Relaxed point defects in Ba4Ti3O10 (Fmm2)

Each is one defect in a periodic cell, named by the atoms that it adds and removes. Nearby atoms may have rearranged, and its site needn't be the most stable one. Unless it was free, the lattice is the bulk crystal's, which may come from another functional.

One interstitial Cu atom (Ba20CuO50Ti15, charge +1), loosely relaxed in r2SCAN:
86
Lattice="8.5529 0 2.8616 -2.851 0 8.5847 -2.851 -14.5815 0" pbc="T T T"
O 1.464 -14.577 1.527
O -1.411 -10.585 1.488
O 1.503 -10.573 1.525
O 1.414 -3.983 1.52
O 1.411 -0.004 1.528
Ti -2.853 -10.64 2.758
Ti 2.869 -10.632 2.833
Ti 0.005 -4.022 2.799
Ti 5.716 -4.003 2.791
Ti 0.009 -0.038 2.777
Ti 5.706 -0.029 2.787
O -2.822 -12.577 2.923
Ba 0.01 -12.622 2.868
Ba 5.712 -12.641 2.862
Ba 0.023 -8.718 2.862
Ba 5.789 -8.705 2.912
O 0.004 -5.937 2.932
Ba 2.861 -5.863 2.91
O 5.712 -5.927 2.916
O 0.007 -1.969 2.94
Ba 2.859 -1.974 2.866
O 5.714 -1.968 2.945
O 2.841 -12.586 2.959
O 2.881 -8.64 3.011
O -4.3 -14.573 4.387
O -1.392 -14.575 4.387
O 4.317 -14.576 4.389
O -1.427 -10.553 4.383
O 1.37 -10.552 4.412
O 4.302 -10.631 4.372
O -1.442 -3.977 4.367
O 1.461 -3.99 4.377
O 4.255 -3.985 4.379
O 7.162 -3.984 4.373
O 4.251 -0.002 4.39
Ba -3.156 -8.556 5.333
Ti 2.847 -0.041 5.642
Ba -2.854 -12.622 5.708
Ba 2.844 -12.631 5.726
Ti -0.053 -10.649 5.674
Ba 2.779 -8.714 5.704
O 5.692 -8.634 5.672
O -2.878 -5.896 5.749
Ba 5.711 -5.85 5.684
Ti 2.846 -4.016 5.672
Ba 0.007 -1.981 5.72
Ba 5.707 -1.973 5.715
O 0.006 -12.566 5.782
Ba -0.019 -5.89 5.756
O 2.862 -5.934 5.81
O 2.848 -1.964 5.798
O -0.108 -8.587 5.908
O -4.234 -14.576 7.248
O -1.422 -10.712 7.24
O -4.193 -10.583 7.22
O 4.219 -10.619 7.181
Cu -1.467 -8.653 7.243
O -1.382 -3.991 7.236
O 1.418 -3.973 7.239
O 4.307 -3.955 7.226
O -1.444 -14.565 7.252
O 1.46 -14.571 7.25
O 1.432 -10.566 7.293
Ti -2.842 -10.67 8.507
Ti 2.847 -10.657 8.508
Ti 0.009 -3.999 8.528
Ti 5.706 -3.998 8.502
Ti 0.005 -0.034 8.507
Ti 5.707 -0.037 8.503
Ba 0.014 -12.613 8.606
O -2.764 -8.58 8.623
Ba -2.821 -5.879 8.569
Ba 2.862 -5.813 8.603
Ba -2.844 -1.98 8.587
Ba 2.855 -1.962 8.588
O -2.851 -12.579 8.682
O 2.861 -12.574 8.664
O 2.893 -8.627 8.664
O 0.046 -5.895 8.698
O 0.009 -1.964 8.661
O 5.711 -1.959 8.661
Ba 0.375 -8.55 9.002
O 1.406 -14.574 10.116
O 1.466 -3.958 10.105
O 4.265 -3.97 10.093
O 1.468 -10.615 10.165

One interstitial Cu atom (Ba20CuO50Ti15, charge +3), loosely relaxed in r2SCAN:
86
Lattice="8.5529 0 2.8616 -2.851 0 8.5847 -2.851 -14.5815 0" pbc="T T T"
O -1.387 -10.602 1.444
O -1.39 -14.569 1.454
O 1.475 -10.59 1.549
O 1.419 -4.013 1.504
O 4.345 -0.008 1.561
O -2.848 -12.589 2.843
Ti -2.901 -10.549 2.803
Ti 0.002 -4.061 2.793
Ti 5.688 -4.051 2.798
Ti -0.051 -0.08 2.79
Ti 5.695 -0.083 2.845
Ba 0.015 -12.628 2.872
Ba 5.727 -12.623 2.905
Ti 2.842 -10.552 2.852
Ba 0.005 -8.678 2.882
Ba 5.664 -8.654 2.874
O 0.01 -5.958 2.923
Ba 2.849 -5.909 2.876
O 5.694 -5.948 2.937
O 0.038 -1.978 2.902
Ba 2.851 -2.027 2.868
O 2.897 -12.589 3.002
O 2.832 -8.641 2.982
O 5.688 -1.997 2.968
O 1.394 -14.56 4.42
O -1.394 -10.599 4.365
O 1.396 -10.618 4.412
O 4.311 -10.557 4.376
O -1.442 -4.005 4.371
O 1.451 -4.011 4.379
O 4.24 -4.006 4.386
O 7.159 -4.017 4.378
O 1.452 0 4.371
O 7.166 -0.043 4.385
Ba -3.158 -12.629 5.383
Ti -0.009 -10.516 5.642
Ti 2.832 -0.109 5.628
Ba 2.805 -12.628 5.732
Ba -2.859 -8.685 5.724
Ba 2.845 -8.671 5.749
O 5.759 -8.65 5.747
Ba -0.012 -5.91 5.726
Ba 5.706 -5.904 5.726
Ti 2.837 -4.081 5.672
Ba -0.007 -2.021 5.72
Ba 5.694 -2.033 5.734
O -0.046 -8.659 5.834
O -2.849 -5.956 5.782
O 2.847 -5.962 5.792
O 2.812 -1.958 5.827
O -0.114 -12.592 5.942
O -1.413 -14.424 7.245
Cu -1.433 -12.586 7.229
O -1.415 -10.74 7.234
O -4.223 -10.568 7.229
O 4.262 -10.537 7.174
O -1.388 -4.02 7.237
O 1.409 -4.023 7.236
O 4.301 -4.008 7.234
O 7.1 -0.068 7.179
O -1.369 -0.022 7.23
O 1.459 -10.572 7.268
O 4.312 -0.021 7.291
Ti 2.832 -10.517 8.537
Ti 0.002 -4.092 8.52
Ti 5.695 -4.062 8.513
Ti 5.684 -0.118 8.525
O -2.711 -12.59 8.552
Ti -2.961 -10.501 8.603
Ba 0.005 -8.707 8.633
O -2.775 -8.65 8.603
O 0.009 -5.968 8.646
Ba -2.859 -5.9 8.583
Ba 2.86 -5.9 8.605
Ba -2.87 -2.05 8.589
O 0.051 -1.959 8.617
Ba 2.848 -2.007 8.611
Ti -0.121 -0.121 8.594
O 2.887 -12.578 8.661
O 2.876 -8.624 8.655
O 5.716 -2 8.659
Ba 0.357 -12.627 8.979
O 1.447 -10.538 10.137
O 1.444 -4.008 10.095
O 4.247 -4.004 10.098
O 4.305 -0.065 10.157

One interstitial Cu atom (Ba20CuO50Ti15, charge +2, atomic moments summing to 0.9 μB), loosely relaxed in r2SCAN:
86
Lattice="8.5529 0 2.8616 -2.851 0 8.5847 -2.851 -14.5815 0" pbc="T T T"
O -1.403 -10.588 1.459
O 1.48 -10.59 1.546
O 1.415 -4.013 1.51
O 1.448 -0.012 1.468
O 4.347 -0.015 1.563
O -2.851 -12.594 2.848
Ti -2.887 -10.549 2.791
Ti 0.001 -4.053 2.797
Ti 5.691 -4.044 2.797
Ti -0.028 -0.074 2.771
Ba 0.01 -12.628 2.87
Ba 5.738 -12.624 2.905
Ti 2.837 -10.552 2.857
Ba 0.004 -8.689 2.878
Ba 5.682 -8.667 2.877
O 0.008 -5.957 2.931
O 5.699 -5.95 2.935
Ba 2.852 -5.902 2.874
O 0.03 -1.985 2.912
Ba 2.853 -2.018 2.87
Ti 5.692 -0.076 2.851
O 2.893 -12.594 2.993
O 2.842 -8.636 2.971
O 5.695 -2.005 2.964
O -1.4 -10.597 4.362
O 1.405 -10.604 4.399
O 4.307 -10.559 4.374
O -1.443 -4.008 4.373
O 1.453 -4.01 4.38
O 4.244 -4.01 4.384
O 7.16 -4.016 4.379
O 1.449 -0.006 4.371
O 4.253 -0.001 4.411
O 7.164 -0.047 4.386
Ba -3.144 -12.628 5.389
Ti -0.018 -10.546 5.649
Ti 2.824 -0.081 5.64
Ba 2.794 -12.628 5.719
Ba -2.852 -8.698 5.732
Ba 2.84 -8.681 5.747
Ba -0.008 -5.899 5.731
Ba 5.703 -5.9 5.727
Ti 2.841 -4.062 5.669
Ba 0 -2.012 5.725
Ba 5.692 -2.025 5.734
O -0.023 -8.657 5.809
O 5.743 -8.643 5.76
O -2.848 -5.957 5.789
O 2.846 -5.957 5.796
O 2.831 -1.969 5.81
O -0.054 -12.594 5.88
O -1.416 -14.517 7.246
Cu -1.441 -12.588 7.233
O -1.419 -10.653 7.233
O -4.227 -10.574 7.225
O 4.255 -10.541 7.181
O -1.391 -4.016 7.239
O 1.408 -4.014 7.239
O 4.304 -4.008 7.237
O 7.093 -0.067 7.189
O -1.37 -0.023 7.23
O 1.458 -10.574 7.269
O 4.313 -0.024 7.289
Ti 2.83 -10.518 8.539
Ti 0 -4.072 8.52
Ti 5.698 -4.056 8.516
Ti 5.686 -0.109 8.524
O -2.779 -12.593 8.623
Ti -2.936 -10.53 8.582
Ba -0.01 -8.71 8.624
O -2.806 -8.648 8.629
O 0.008 -5.962 8.648
Ba -2.853 -5.9 8.593
Ba 2.856 -5.894 8.601
Ba -2.862 -2.037 8.588
O 0.029 -1.969 8.639
Ba 2.841 -1.997 8.601
Ti -0.084 -0.095 8.564
O 2.882 -12.588 8.659
O 2.872 -8.621 8.655
O 5.714 -2.004 8.663
Ba 0.337 -12.628 8.963
O 1.448 -10.544 10.131
O 1.447 -4.007 10.096
O 4.252 -4.009 10.1
O 4.302 -0.063 10.156
